Relaxed structures from a DFT study of Zr in place of Al at the 180° domain wall on (10-10) in wurtzite AlN

They can include metastable forms and reference structures, such as a clean host or a free molecule. Learned potentials proposed many of the starting structures, and made any amorphous part.

The defect with the wall at one place (Al107N108Zr, charge +1), relaxed in r2SCAN+rVV10:
216
Lattice="9.9454 0 0 0 9.3111 0 -0.0006 1.5534 24.2525" pbc="T T T"
N 2.726 2.241 0.94
Al 4.645 2.242 0.943
N 7.698 2.242 0.939
Al 9.617 2.241 0.94
N 2.726 5.346 0.94
Al 4.645 5.346 0.943
N 7.698 5.346 0.939
Al 9.617 5.346 0.94
N 2.726 8.449 0.941
Al 4.645 8.449 0.944
N 7.698 8.449 0.94
Al 9.617 8.449 0.942
N 0.256 0.691 1.807
Al 2.143 0.69 1.797
N 5.229 0.69 1.812
Al 7.115 0.69 1.796
N 0.257 3.794 1.803
Al 2.143 3.794 1.794
N 5.229 3.794 1.81
Al 7.115 3.794 1.794
N 0.256 6.897 1.808
Al 2.143 6.898 1.797
N 5.229 6.898 1.812
Al 7.115 6.897 1.797
N 2.734 0.691 3.599
Al 4.628 0.691 3.599
N 7.707 0.691 3.599
Al 9.601 0.691 3.593
N 2.735 3.794 3.595
Al 4.629 3.794 3.597
N 7.706 3.794 3.596
Al 9.6 3.794 3.586
N 2.734 6.897 3.599
Al 4.628 6.897 3.599
N 7.707 6.897 3.599
Al 9.601 6.897 3.593
N 0.248 2.246 4.481
Al 2.146 2.244 4.479
N 5.22 2.243 4.493
Al 7.117 2.243 4.481
N 0.248 5.342 4.481
Al 2.146 5.344 4.479
N 5.22 5.345 4.493
Al 7.117 5.345 4.481
N 0.248 8.45 4.483
Al 2.146 8.45 4.481
N 5.219 8.45 4.494
Al 7.117 8.45 4.481
N 2.733 2.247 6.279
Al 4.629 2.245 6.275
N 7.703 2.245 6.283
Al 9.599 2.253 6.258
N 2.733 5.342 6.279
Al 4.629 5.343 6.275
N 7.703 5.343 6.283
Al 9.599 5.336 6.258
N 2.73 8.45 6.285
Al 4.627 8.45 6.277
N 7.704 8.45 6.283
Al 9.601 8.45 6.261
N 0.244 0.703 7.145
N 0.244 6.886 7.145
Al 2.142 0.697 7.157
N 5.216 0.691 7.179
Al 7.11 0.692 7.159
N 0.243 3.794 7.179
Al 2.143 3.794 7.168
N 5.215 3.794 7.184
Al 7.111 3.794 7.17
Al 2.142 6.891 7.157
N 5.216 6.897 7.179
Al 7.11 6.896 7.159
Al 9.592 0.722 8.905
Al 9.592 6.866 8.905
N 2.732 0.707 8.96
Al 4.624 0.706 8.959
N 7.696 0.687 8.971
N 2.722 3.794 8.973
Al 4.624 3.794 8.967
N 7.704 3.794 8.973
Al 9.599 3.794 8.961
N 2.732 6.882 8.96
Al 4.624 6.883 8.959
N 7.696 6.902 8.971
N 0.287 8.45 9.714
Al 2.189 8.45 9.807
Al 7.057 8.45 9.824
N 0.233 2.235 9.876
Al 2.137 2.246 9.861
N 5.215 2.244 9.873
Al 7.106 2.246 9.855
Al 2.137 5.343 9.861
N 5.215 5.344 9.873
Al 7.106 5.343 9.855
N 0.233 5.354 9.876
N 5.17 8.45 9.87
N 7.7 2.237 11.66
N 2.741 2.259 11.655
Al 4.622 2.26 11.666
Al 9.586 2.292 11.671
N 2.741 5.33 11.655
Al 4.622 5.329 11.666
Al 9.586 5.297 11.672
N 7.7 5.353 11.66
N 2.654 8.45 11.665
Zr 9.665 8.45 11.678
Al 4.591 8.45 11.672
N 7.597 8.45 11.66
Al 2.153 3.795 12.543
N 5.212 3.795 12.545
Al 7.123 3.795 12.54
Al 7.056 6.87 12.543
Al 7.056 10.03 12.543
N 0.291 0.824 12.623
N 0.232 3.795 12.553
N 0.291 6.765 12.623
Al 2.226 6.853 12.58
N 5.147 6.895 12.553
Al 2.226 10.047 12.58
N 5.147 10.005 12.553
Al 0.335 3.795 14.44
N 2.256 3.795 14.417
Al 5.318 3.795 14.432
N 7.239 3.795 14.41
N 2.291 6.897 14.445
Al 5.291 6.896 14.446
N 7.216 6.896 14.403
N 2.291 10.004 14.445
Al 5.291 10.005 14.446
N 7.216 10.005 14.403
Al 0.382 6.869 14.498
Al 0.383 10.032 14.498
Al 7.81 2.242 15.288
Al 2.852 2.258 15.309
N 4.733 2.251 15.301
N 9.699 2.253 15.319
Al 2.852 5.332 15.309
N 4.733 5.338 15.301
Al 7.81 5.347 15.288
N 9.699 5.336 15.319
Al 2.858 8.45 15.318
N 4.736 8.45 15.306
Al 7.806 8.45 15.276
N 9.708 8.45 15.279
N 2.249 2.247 17.091
Al 5.33 2.245 17.102
N 7.222 2.243 17.079
Al 0.354 2.251 17.116
Al 0.354 5.339 17.116
N 2.249 5.343 17.091
Al 5.33 5.345 17.102
N 7.222 5.347 17.079
Al 0.351 8.45 17.105
N 2.245 8.45 17.091
Al 5.335 8.45 17.104
N 7.23 8.45 17.072
Al 2.839 3.795 17.994
N 4.736 3.795 17.982
Al 7.807 3.795 17.983
N 9.704 3.795 17.993
Al 2.838 6.897 17.988
N 4.736 6.899 17.978
Al 7.81 6.898 17.979
N 9.707 6.899 17.978
Al 2.838 10.004 17.988
N 4.736 10.002 17.978
Al 7.81 10.003 17.979
N 9.707 10.002 17.978
Al 0.349 3.795 19.787
N 2.247 3.795 19.775
Al 5.322 3.795 19.78
N 7.219 3.795 19.768
Al 0.349 6.899 19.78
N 2.247 6.899 19.771
Al 5.322 6.899 19.778
N 7.22 6.899 19.765
Al 0.349 10.002 19.779
N 2.247 10.003 19.771
Al 5.322 10.003 19.778
N 7.22 10.002 19.765
Al 2.839 2.243 20.665
N 4.733 2.243 20.663
Al 7.811 2.243 20.66
N 9.705 2.241 20.664
Al 2.839 5.348 20.665
N 4.733 5.348 20.663
Al 7.811 5.348 20.66
N 9.705 5.349 20.664
Al 2.839 8.451 20.663
N 4.733 8.451 20.662
Al 7.811 8.451 20.659
N 9.705 8.451 20.662
N 7.211 2.243 22.448
N 7.211 5.348 22.448
N 7.211 8.451 22.448
Al 0.352 2.242 22.463
N 2.239 2.243 22.452
Al 5.325 2.243 22.463
Al 0.352 5.348 22.463
N 2.239 5.348 22.452
Al 5.325 5.347 22.463
Al 0.352 8.451 22.462
N 2.239 8.451 22.45
Al 5.325 8.451 22.462
Al 2.823 3.795 23.317
N 4.742 3.795 23.32
Al 7.795 3.795 23.314
N 9.714 3.795 23.318
Al 2.823 6.9 23.316
N 4.742 6.899 23.32
Al 7.795 6.899 23.314
N 9.714 6.9 23.319
Al 2.823 10.002 23.317
N 4.742 10.002 23.321
Al 7.795 10.002 23.315
N 9.714 10.002 23.32

The defect with the wall at one place (Al107N108Zr, charge +1), relaxed in r2SCAN+rVV10:
216
Lattice="9.9454 0 0 0 9.3111 0 -0.0006 1.5534 24.2525" pbc="T T T"
N 2.728 2.241 0.939
Al 4.647 2.242 0.943
N 7.699 2.242 0.939
Al 9.619 2.241 0.94
N 2.728 5.346 0.94
Al 4.647 5.346 0.943
N 7.699 5.346 0.94
Al 9.619 5.346 0.94
N 2.728 8.449 0.941
Al 4.647 8.449 0.944
N 7.699 8.449 0.94
Al 9.619 8.449 0.942
N 0.258 0.69 1.808
Al 2.145 0.69 1.796
N 5.23 0.69 1.812
Al 7.117 0.69 1.797
N 0.258 3.794 1.804
Al 2.145 3.794 1.794
N 5.23 3.794 1.81
Al 7.116 3.794 1.795
N 0.258 6.897 1.808
Al 2.145 6.897 1.797
N 5.23 6.897 1.812
Al 7.117 6.897 1.797
N 2.735 0.691 3.599
Al 4.63 0.691 3.599
N 7.708 0.691 3.6
Al 9.602 0.691 3.593
N 2.737 3.794 3.595
Al 4.63 3.794 3.596
N 7.707 3.794 3.597
Al 9.601 3.794 3.587
N 2.735 6.897 3.599
Al 4.629 6.897 3.599
N 7.708 6.897 3.6
Al 9.602 6.897 3.594
N 0.249 2.246 4.482
Al 2.148 2.244 4.479
N 5.221 2.243 4.493
Al 7.118 2.243 4.482
N 0.249 5.342 4.482
Al 2.148 5.344 4.479
N 5.221 5.345 4.493
Al 7.118 5.345 4.482
N 0.249 8.45 4.484
Al 2.147 8.45 4.481
N 5.22 8.45 4.495
Al 7.118 8.45 4.482
N 2.734 2.247 6.279
Al 4.63 2.245 6.275
N 7.704 2.245 6.284
Al 9.6 2.253 6.258
N 2.734 5.342 6.279
Al 4.63 5.343 6.275
N 7.704 5.343 6.284
Al 9.6 5.335 6.258
N 2.73 8.45 6.285
Al 4.628 8.45 6.277
N 7.706 8.45 6.285
Al 9.602 8.45 6.261
N 0.245 0.703 7.146
N 0.245 6.885 7.146
Al 2.143 0.697 7.157
N 5.218 0.691 7.179
Al 7.111 0.693 7.162
N 0.244 3.794 7.181
Al 2.144 3.794 7.169
N 5.216 3.794 7.184
Al 7.113 3.794 7.173
Al 2.143 6.891 7.157
N 5.218 6.897 7.179
Al 7.111 6.896 7.162
Al 9.591 0.724 8.904
Al 9.591 6.865 8.904
N 2.734 0.708 8.959
Al 4.624 0.706 8.957
N 7.696 0.687 8.973
N 2.724 3.794 8.973
Al 4.624 3.795 8.966
N 7.704 3.794 8.976
Al 9.599 3.795 8.962
N 2.734 6.881 8.959
Al 4.625 6.883 8.957
N 7.697 6.902 8.973
N 0.29 8.45 9.71
Al 2.193 8.45 9.807
Al 7.059 8.45 9.832
N 0.234 2.235 9.878
Al 2.141 2.246 9.865
N 5.216 2.244 9.873
Al 7.109 2.246 9.865
Al 2.141 5.343 9.865
N 5.216 5.345 9.873
Al 7.109 5.343 9.864
N 0.235 5.354 9.878
N 5.171 8.45 9.869
N 7.694 2.238 11.668
N 2.735 2.257 11.658
Al 4.626 2.256 11.66
Al 9.59 2.293 11.67
N 2.735 5.332 11.658
Al 4.626 5.333 11.66
Al 9.59 5.296 11.671
N 7.695 5.351 11.668
N 2.642 8.45 11.665
Zr 9.671 8.45 11.667
Al 4.598 8.45 11.667
N 7.6 8.45 11.665
N 0.244 3.794 12.581
Al 2.14 3.795 12.568
N 5.216 3.795 12.568
Al 7.104 3.795 12.569
Al 2.195 6.851 12.594
N 5.171 6.896 12.568
Al 7.056 6.871 12.579
Al 2.194 10.049 12.594
N 5.171 10.004 12.568
Al 7.056 10.029 12.58
N 0.293 0.822 12.652
N 0.294 6.767 12.652
N 7.707 6.896 14.35
N 7.707 10.005 14.35
N 2.735 3.795 14.357
Al 4.625 3.795 14.374
N 7.713 3.795 14.353
Al 9.599 3.795 14.39
N 2.743 6.894 14.379
Al 4.625 6.896 14.392
Al 9.591 6.865 14.44
N 2.743 10.006 14.379
Al 4.625 10.005 14.392
Al 9.591 10.035 14.441
N 5.211 2.246 15.234
Al 7.126 2.25 15.238
N 5.212 5.343 15.234
Al 7.126 5.339 15.238
N 0.232 8.45 15.23
Al 2.158 8.45 15.242
N 5.214 8.45 15.232
Al 7.127 8.45 15.235
N 0.236 2.26 15.269
Al 2.157 2.251 15.251
N 0.236 5.329 15.269
Al 2.157 5.339 15.252
Al 0.345 2.25 17.146
N 2.263 2.245 17.117
Al 5.312 2.244 17.123
N 7.233 2.244 17.104
Al 0.345 5.34 17.146
N 2.264 5.344 17.117
Al 5.312 5.346 17.123
N 7.233 5.346 17.104
Al 0.34 8.45 17.13
N 2.256 8.45 17.107
Al 5.316 8.45 17.122
N 7.237 8.45 17.101
Al 2.847 3.795 17.986
N 4.732 3.795 17.982
Al 7.813 3.795 17.979
N 9.699 3.795 17.998
Al 2.843 6.899 17.979
N 4.73 6.9 17.977
Al 7.814 6.898 17.976
N 9.701 6.899 17.983
Al 2.843 10.001 17.979
N 4.73 10.001 17.977
Al 7.814 10.003 17.976
N 9.701 10.002 17.983
Al 0.353 3.795 19.793
N 2.249 3.795 19.773
Al 5.327 3.795 19.783
N 7.221 3.795 19.769
Al 0.353 6.9 19.785
N 2.249 6.899 19.768
Al 5.326 6.899 19.78
N 7.221 6.899 19.766
Al 0.353 10.001 19.785
N 2.249 10.002 19.768
Al 5.326 10.002 19.78
N 7.221 10.002 19.765
Al 2.84 2.242 20.661
N 4.735 2.242 20.661
Al 7.811 2.243 20.659
N 9.707 2.241 20.665
Al 2.839 5.348 20.661
N 4.735 5.348 20.661
Al 7.811 5.347 20.659
N 9.707 5.349 20.665
Al 2.84 8.451 20.66
N 4.735 8.451 20.661
Al 7.811 8.451 20.658
N 9.706 8.451 20.663
N 7.213 2.243 22.449
N 7.213 5.347 22.449
N 2.241 8.451 22.45
N 7.213 8.451 22.448
Al 0.354 2.242 22.465
N 2.241 2.243 22.451
Al 5.327 2.243 22.462
Al 0.354 5.348 22.465
N 2.241 5.347 22.451
Al 5.327 5.347 22.462
Al 0.354 8.451 22.463
Al 5.327 8.451 22.462
Al 2.825 3.795 23.315
N 4.744 3.795 23.32
Al 7.796 3.795 23.314
N 9.716 3.795 23.319
Al 2.825 6.899 23.316
N 4.744 6.899 23.32
Al 7.796 6.899 23.314
N 9.715 6.9 23.319
Al 2.825 10.002 23.316
N 4.744 10.002 23.32
Al 7.796 10.002 23.315
N 9.716 10.002 23.32
